Relaxed structures from a DFT study of these cases:
- CF3C2H4SH adsorbed on bare Mo(110)
- the reaction CF3C2H4SH → C3H4F3S* + H* (by S-H scission) on bare Mo(110)
- the reaction CF3C2H4SH → C3H4F3S* + H* (by C-H scission) on bare Mo(110)

They can include metastable forms and reference structures, such as a clean host or a free molecule. Learned potentials proposed many of the starting structures, and made any amorphous part.

A slab (C3F3H5Mo64S), relaxed in r2SCAN+rVV10 with the first 32 atoms held:
76
Lattice="10.8912 0 0 -3.6304 10.2683 0 0 0 27.5" pbc="T T F"
Mo 0.908 1.284 6
Mo 3.63 1.284 6
Mo 6.353 1.284 6
Mo 9.076 1.284 6
Mo 0 3.851 6
Mo 2.723 3.851 6
Mo 5.446 3.851 6
Mo 8.168 3.851 6
Mo -0.908 6.418 6
Mo 1.815 6.418 6
Mo 4.538 6.418 6
Mo 7.261 6.418 6
Mo -1.815 8.985 6
Mo 0.908 8.985 6
Mo 3.63 8.985 6
Mo 6.353 8.985 6
Mo 0 0 8.223
Mo 2.723 0 8.223
Mo 5.446 0 8.223
Mo 8.168 0 8.223
Mo -0.908 2.567 8.223
Mo 1.815 2.567 8.223
Mo 4.538 2.567 8.223
Mo 7.261 2.567 8.223
Mo -1.815 5.134 8.223
Mo 0.908 5.134 8.223
Mo 3.63 5.134 8.223
Mo 6.353 5.134 8.223
Mo -2.723 7.701 8.223
Mo 0 7.701 8.223
Mo 2.723 7.701 8.223
Mo 5.446 7.701 8.223
Mo 6.352 1.285 10.45
Mo 2.723 3.832 10.442
Mo -0.911 6.421 10.446
Mo 7.266 6.414 10.444
Mo 3.627 9.003 10.445
Mo 0.905 1.282 10.459
Mo 3.631 1.282 10.451
Mo 9.077 1.285 10.459
Mo 8.172 3.849 10.45
Mo -0.003 3.854 10.459
Mo 5.441 3.851 10.452
Mo 1.824 6.414 10.466
Mo 4.528 6.422 10.463
Mo -1.817 8.985 10.453
Mo 0.913 8.982 10.455
Mo 6.356 8.982 10.456
Mo -0.002 0.004 12.591
Mo 2.723 0 12.588
Mo 8.161 0.01 12.585
Mo -0.905 2.562 12.592
Mo 1.821 2.562 12.585
Mo 4.539 2.572 12.592
Mo 7.26 2.569 12.591
Mo 0.88 5.126 12.557
Mo 6.381 5.127 12.582
Mo 9.067 5.138 12.597
Mo -2.715 7.696 12.594
Mo -0.026 7.704 12.59
Mo 5.47 7.71 12.551
Mo 1.815 10.267 12.594
Mo 3.683 5.109 12.654
Mo 2.67 7.732 12.661
S 3.23 6.43 14.639
H 5.251 7.451 15.336
H 5.554 4.952 15.585
H 2.279 6.087 15.554
C 4.533 6.828 15.88
C 5.187 5.569 16.414
F 7.309 6.586 16.639
H 4.062 7.43 16.658
H 4.487 4.967 16.997
C 6.366 5.887 17.297
F 6.944 4.765 17.758
F 6.006 6.622 18.371

A slab (C3F3H5Mo64S), relaxed in r2SCAN+rVV10 with the first 32 atoms held:
76
Lattice="10.8912 0 0 -3.6304 10.2683 0 0 0 27.5" pbc="T T F"
Mo 0.908 1.284 6
Mo 3.63 1.284 6
Mo 6.353 1.284 6
Mo 9.076 1.284 6
Mo 0 3.851 6
Mo 2.723 3.851 6
Mo 5.446 3.851 6
Mo 8.168 3.851 6
Mo -0.908 6.418 6
Mo 1.815 6.418 6
Mo 4.538 6.418 6
Mo 7.261 6.418 6
Mo -1.815 8.985 6
Mo 0.908 8.985 6
Mo 3.63 8.985 6
Mo 6.353 8.985 6
Mo 0 0 8.223
Mo 2.723 0 8.223
Mo 5.446 0 8.223
Mo 8.168 0 8.223
Mo -0.908 2.567 8.223
Mo 1.815 2.567 8.223
Mo 4.538 2.567 8.223
Mo 7.261 2.567 8.223
Mo -1.815 5.134 8.223
Mo 0.908 5.134 8.223
Mo 3.63 5.134 8.223
Mo 6.353 5.134 8.223
Mo -2.723 7.701 8.223
Mo 0 7.701 8.223
Mo 2.723 7.701 8.223
Mo 5.446 7.701 8.223
Mo 3.634 1.28 10.445
Mo -0.023 3.833 10.422
Mo 1.818 6.415 10.449
Mo 7.266 6.416 10.445
Mo 3.64 9.015 10.418
Mo 0.911 1.279 10.458
Mo 6.351 1.285 10.454
Mo 9.077 1.284 10.457
Mo 2.711 3.855 10.462
Mo 5.438 3.855 10.458
Mo 8.167 3.852 10.454
Mo -0.903 6.414 10.463
Mo 4.529 6.427 10.463
Mo -1.806 8.979 10.459
Mo 0.913 8.982 10.463
Mo 6.359 8.983 10.458
Mo 2.742 0.001 12.59
Mo 5.45 0.007 12.593
Mo 8.173 -0.001 12.583
Mo 10.888 0 12.588
Mo 7.285 2.549 12.582
Mo 1.81 2.562 12.572
Mo 4.539 2.568 12.614
Mo 9.984 2.56 12.585
Mo 0.87 5.114 12.605
Mo 6.355 5.133 12.613
Mo 9.068 5.127 12.593
Mo -2.717 7.681 12.592
Mo -0.048 7.735 12.626
Mo 2.729 7.743 12.604
Mo 5.448 7.709 12.572
Mo 3.652 5.122 12.672
H 4.927 4.221 13.768
S 2.182 6.169 14.349
H 4.728 6.117 15.83
C 2.595 6.028 16.146
H 3.973 7.692 16.093
H 2.568 4.962 16.371
C 3.956 6.642 16.398
H 1.799 6.542 16.685
C 4.336 6.579 17.855
F 5.544 7.127 18.065
F 4.385 5.31 18.305
F 3.454 7.24 18.633

A slab (C3F3H5Mo64S), relaxed in r2SCAN+rVV10 with the first 32 atoms held:
76
Lattice="10.8912 0 0 -3.6304 10.2683 0 0 0 27.5" pbc="T T F"
Mo 0.908 1.284 6
Mo 3.63 1.284 6
Mo 6.353 1.284 6
Mo 9.076 1.284 6
Mo 0 3.851 6
Mo 2.723 3.851 6
Mo 5.446 3.851 6
Mo 8.168 3.851 6
Mo -0.908 6.418 6
Mo 1.815 6.418 6
Mo 4.538 6.418 6
Mo 7.261 6.418 6
Mo -1.815 8.985 6
Mo 0.908 8.985 6
Mo 3.63 8.985 6
Mo 6.353 8.985 6
Mo 0 0 8.223
Mo 2.723 0 8.223
Mo 5.446 0 8.223
Mo 8.168 0 8.223
Mo -0.908 2.567 8.223
Mo 1.815 2.567 8.223
Mo 4.538 2.567 8.223
Mo 7.261 2.567 8.223
Mo -1.815 5.134 8.223
Mo 0.908 5.134 8.223
Mo 3.63 5.134 8.223
Mo 6.353 5.134 8.223
Mo -2.723 7.701 8.223
Mo 0 7.701 8.223
Mo 2.723 7.701 8.223
Mo 5.446 7.701 8.223
Mo 3.636 1.279 10.446
Mo -0.019 3.846 10.44
Mo 8.167 3.853 10.45
Mo 4.555 6.423 10.446
Mo 0.903 8.988 10.447
Mo 0.911 1.282 10.455
Mo 6.355 1.283 10.453
Mo 9.074 1.282 10.458
Mo 2.717 3.859 10.464
Mo 5.442 3.856 10.453
Mo -0.903 6.414 10.455
Mo 1.822 6.412 10.464
Mo 7.262 6.417 10.452
Mo -1.818 8.985 10.452
Mo 3.626 8.986 10.459
Mo 6.354 8.987 10.459
Mo 5.439 0.008 12.597
Mo 8.174 -0.001 12.592
Mo 10.884 0.003 12.59
Mo 1.814 2.541 12.552
Mo 4.55 2.545 12.588
Mo 7.258 2.566 12.591
Mo 9.973 2.571 12.582
Mo -1.81 5.135 12.591
Mo 6.349 5.132 12.593
Mo -2.72 7.703 12.59
Mo -0.01 7.729 12.589
Mo 2.724 7.73 12.555
Mo 5.451 7.697 12.586
Mo -0.898 10.264 12.593
Mo 3.674 5.092 12.66
Mo 0.867 5.173 12.655
S 2.255 5.14 14.646
H 2.552 2.934 15.412
H 2.204 6.191 15.505
H 0.064 3.471 15.643
C 2.176 3.817 15.937
C 0.779 3.557 16.469
H 2.887 4.087 16.719
F 0.147 5.818 16.827
H 0.773 2.609 17.013
C 0.272 4.609 17.418
F -0.934 4.282 17.908
F 1.102 4.778 18.469

A slab (C3F3H5Mo64S), relaxed in r2SCAN+rVV10 with the first 32 atoms held:
76
Lattice="10.8912 0 0 -3.6304 10.2683 0 0 0 27.5" pbc="T T F"
Mo 0.908 1.284 6
Mo 3.63 1.284 6
Mo 6.353 1.284 6
Mo 9.076 1.284 6
Mo 0 3.851 6
Mo 2.723 3.851 6
Mo 5.446 3.851 6
Mo 8.168 3.851 6
Mo -0.908 6.418 6
Mo 1.815 6.418 6
Mo 4.538 6.418 6
Mo 7.261 6.418 6
Mo -1.815 8.985 6
Mo 0.908 8.985 6
Mo 3.63 8.985 6
Mo 6.353 8.985 6
Mo 0 0 8.223
Mo 2.723 0 8.223
Mo 5.446 0 8.223
Mo 8.168 0 8.223
Mo -0.908 2.567 8.223
Mo 1.815 2.567 8.223
Mo 4.538 2.567 8.223
Mo 7.261 2.567 8.223
Mo -1.815 5.134 8.223
Mo 0.908 5.134 8.223
Mo 3.63 5.134 8.223
Mo 6.353 5.134 8.223
Mo -2.723 7.701 8.223
Mo 0 7.701 8.223
Mo 2.723 7.701 8.223
Mo 5.446 7.701 8.223
Mo 0.906 1.261 10.433
Mo 6.355 1.283 10.448
Mo 8.172 3.853 10.442
Mo -0.909 6.419 10.44
Mo 4.557 6.424 10.434
Mo 7.271 6.421 10.443
Mo 0.906 8.984 10.444
Mo 3.624 1.282 10.462
Mo 9.076 1.283 10.457
Mo 0.004 3.841 10.461
Mo 2.716 3.857 10.472
Mo 5.442 3.859 10.461
Mo 1.826 6.419 10.458
Mo -1.814 8.986 10.452
Mo 3.629 8.985 10.456
Mo 6.353 8.984 10.459
Mo 2.728 0.014 12.591
Mo 1.826 2.542 12.64
Mo 4.62 2.501 12.603
Mo 7.287 2.543 12.59
Mo 9.977 2.562 12.576
Mo 6.367 5.122 12.601
Mo 9.065 5.124 12.593
Mo 0.825 5.195 12.625
Mo -0.002 7.709 12.586
Mo 2.72 7.709 12.579
Mo 5.433 7.694 12.582
Mo 8.164 7.686 12.579
Mo -3.622 10.256 12.584
Mo 1.818 10.265 12.601
Mo 4.545 10.256 12.59
Mo 3.629 5.136 12.673
H 4.998 4.235 13.683
S 2.135 4.223 14.377
H 1.004 6.554 15.802
H 2.758 6.562 16.007
C 1.857 4.604 16.162
H 0.911 4.129 16.423
C 1.83 6.105 16.361
H 2.673 4.128 16.707
C 1.66 6.477 17.811
F 1.623 7.811 17.966
F 0.518 5.981 18.326
F 2.671 6.013 18.572

A slab (C3F3H5Mo64S), relaxed in r2SCAN+rVV10 with the first 32 atoms held:
76
Lattice="10.8912 0 0 -3.6304 10.2683 0 0 0 27.5" pbc="T T F"
Mo 0.908 1.284 6
Mo 3.63 1.284 6
Mo 6.353 1.284 6
Mo 9.076 1.284 6
Mo 0 3.851 6
Mo 2.723 3.851 6
Mo 5.446 3.851 6
Mo 8.168 3.851 6
Mo -0.908 6.418 6
Mo 1.815 6.418 6
Mo 4.538 6.418 6
Mo 7.261 6.418 6
Mo -1.815 8.985 6
Mo 0.908 8.985 6
Mo 3.63 8.985 6
Mo 6.353 8.985 6
Mo 0 0 8.223
Mo 2.723 0 8.223
Mo 5.446 0 8.223
Mo 8.168 0 8.223
Mo -0.908 2.567 8.223
Mo 1.815 2.567 8.223
Mo 4.538 2.567 8.223
Mo 7.261 2.567 8.223
Mo -1.815 5.134 8.223
Mo 0.908 5.134 8.223
Mo 3.63 5.134 8.223
Mo 6.353 5.134 8.223
Mo -2.723 7.701 8.223
Mo 0 7.701 8.223
Mo 2.723 7.701 8.223
Mo 5.446 7.701 8.223
Mo 5.448 3.831 10.442
Mo -0.903 6.414 10.446
Mo 1.81 6.422 10.445
Mo 6.352 9.002 10.445
Mo 0.909 1.285 10.46
Mo 3.629 1.281 10.458
Mo 6.355 1.281 10.45
Mo 9.075 1.284 10.451
Mo 0.002 3.849 10.452
Mo 2.72 3.853 10.456
Mo 8.163 3.853 10.453
Mo 4.548 6.414 10.465
Mo 7.252 6.422 10.465
Mo -1.814 8.981 10.459
Mo 0.905 8.986 10.451
Mo 3.636 8.983 10.455
Mo 2.72 0.005 12.592
Mo 10.886 0.005 12.587
Mo -0.908 2.568 12.589
Mo 1.819 2.564 12.592
Mo 4.544 2.558 12.582
Mo 7.262 2.571 12.592
Mo -1.787 5.13 12.589
Mo 0.9 5.139 12.595
Mo 3.605 5.127 12.551
Mo -2.696 7.71 12.556
Mo 0.008 7.698 12.595
Mo 2.696 7.707 12.587
Mo 1.816 10.267 12.591
Mo 4.537 10.264 12.593
Mo 6.404 5.106 12.656
Mo 5.393 7.727 12.66
S 5.882 6.394 14.642
H 3.712 5.821 15.385
H 6.875 6.685 15.53
H 5.142 3.775 15.707
C 4.667 5.865 15.92
C 5.049 4.519 16.504
H 4.615 6.658 16.667
F 2.8 3.898 16.89
H 6 4.566 17.039
C 4.007 4.021 17.473
F 4.339 2.819 17.97
F 3.855 4.86 18.52

A slab (C3F3H5Mo64S), relaxed in r2SCAN+rVV10 with the first 32 atoms held:
76
Lattice="10.8912 0 0 -3.6304 10.2683 0 0 0 27.5" pbc="T T F"
Mo 0.908 1.284 6
Mo 3.63 1.284 6
Mo 6.353 1.284 6
Mo 9.076 1.284 6
Mo 0 3.851 6
Mo 2.723 3.851 6
Mo 5.446 3.851 6
Mo 8.168 3.851 6
Mo -0.908 6.418 6
Mo 1.815 6.418 6
Mo 4.538 6.418 6
Mo 7.261 6.418 6
Mo -1.815 8.985 6
Mo 0.908 8.985 6
Mo 3.63 8.985 6
Mo 6.353 8.985 6
Mo 0 0 8.223
Mo 2.723 0 8.223
Mo 5.446 0 8.223
Mo 8.168 0 8.223
Mo -0.908 2.567 8.223
Mo 1.815 2.567 8.223
Mo 4.538 2.567 8.223
Mo 7.261 2.567 8.223
Mo -1.815 5.134 8.223
Mo 0.908 5.134 8.223
Mo 3.63 5.134 8.223
Mo 6.353 5.134 8.223
Mo -2.723 7.701 8.223
Mo 0 7.701 8.223
Mo 2.723 7.701 8.223
Mo 5.446 7.701 8.223
Mo 2.724 3.833 10.445
Mo -0.913 6.421 10.444
Mo 7.265 6.412 10.446
Mo 3.63 9.003 10.442
Mo 0.907 1.281 10.46
Mo 3.632 1.282 10.451
Mo 6.353 1.285 10.451
Mo 9.078 1.284 10.459
Mo 8.171 3.849 10.451
Mo -0.003 3.853 10.456
Mo 5.439 3.852 10.454
Mo 1.825 6.414 10.464
Mo 4.53 6.421 10.465
Mo -1.818 8.986 10.451
Mo 0.914 8.985 10.452
Mo 6.356 8.981 10.459
Mo 8.161 0.005 12.585
Mo 10.888 0.003 12.594
Mo -0.906 2.563 12.593
Mo 1.819 2.558 12.586
Mo 4.538 2.568 12.592
Mo 7.262 2.569 12.588
Mo 0.882 5.124 12.553
Mo 6.381 5.131 12.589
Mo 9.068 5.139 12.593
Mo -2.715 7.698 12.597
Mo -0.027 7.706 12.587
Mo 5.475 7.71 12.556
Mo -0.906 10.266 12.588
Mo 1.815 10.264 12.594
Mo 3.682 5.106 12.658
Mo 2.672 7.727 12.654
S 3.172 6.424 14.642
H 1.231 5.329 15.416
H 4.154 6.783 15.51
H 0.766 7.832 15.585
C 1.903 6.024 15.927
C 1.124 7.225 16.426
H 2.419 5.49 16.726
F 2.974 8.68 16.737
H 0.249 6.882 16.984
C 1.903 8.126 17.347
F 1.142 9.132 17.803
F 2.374 7.457 18.421

A slab (C3F3H5Mo64S), relaxed in r2SCAN+rVV10 with the first 32 atoms held:
76
Lattice="10.8912 0 0 -3.6304 10.2683 0 0 0 27.5" pbc="T T F"
Mo 0.908 1.284 6
Mo 3.63 1.284 6
Mo 6.353 1.284 6
Mo 9.076 1.284 6
Mo 0 3.851 6
Mo 2.723 3.851 6
Mo 5.446 3.851 6
Mo 8.168 3.851 6
Mo -0.908 6.418 6
Mo 1.815 6.418 6
Mo 4.538 6.418 6
Mo 7.261 6.418 6
Mo -1.815 8.985 6
Mo 0.908 8.985 6
Mo 3.63 8.985 6
Mo 6.353 8.985 6
Mo 0 0 8.223
Mo 2.723 0 8.223
Mo 5.446 0 8.223
Mo 8.168 0 8.223
Mo -0.908 2.567 8.223
Mo 1.815 2.567 8.223
Mo 4.538 2.567 8.223
Mo 7.261 2.567 8.223
Mo -1.815 5.134 8.223
Mo 0.908 5.134 8.223
Mo 3.63 5.134 8.223
Mo 6.353 5.134 8.223
Mo -2.723 7.701 8.223
Mo 0 7.701 8.223
Mo 2.723 7.701 8.223
Mo 5.446 7.701 8.223
Mo 6.354 1.284 10.437
Mo 5.443 3.854 10.443
Mo 8.165 3.855 10.431
Mo 7.26 6.418 10.449
Mo 0.909 8.979 10.447
Mo 0.899 1.276 10.46
Mo 3.624 1.281 10.45
Mo 9.079 1.274 10.456
Mo 0.014 3.861 10.458
Mo 2.721 3.852 10.466
Mo -0.898 6.416 10.456
Mo 1.818 6.418 10.465
Mo 4.543 6.42 10.454
Mo -1.823 8.981 10.454
Mo 3.627 8.985 10.458
Mo 6.355 8.966 10.453
Mo 4.586 2.534 12.588
Mo 7.219 2.57 12.59
Mo 9.876 2.583 12.579
Mo 0.852 5.09 12.642
Mo 6.366 5.119 12.574
Mo 9.051 5.141 12.589
Mo 3.646 5.16 12.596
Mo -2.71 7.717 12.592
Mo 0.011 7.699 12.596
Mo 2.714 7.704 12.583
Mo 5.477 7.721 12.584
Mo 4.522 10.246 12.56
Mo -0.877 10.258 12.605
Mo 1.841 10.251 12.589
Mo 0.059 0.016 12.679
Mo 1.878 2.638 12.667
H 3.141 1.618 13.68
S -0.38 1.479 14.602
C 1.475 3.546 14.77
H 0.785 4.43 14.816
F 3.341 5.062 14.978
H 9.608 1.25 15.6
C 0.814 2.446 15.616
C 2.663 4.002 15.573
F 3.594 3.06 15.788
H 1.565 1.744 15.981
H 0.233 2.828 16.462
F 2.326 4.483 16.791
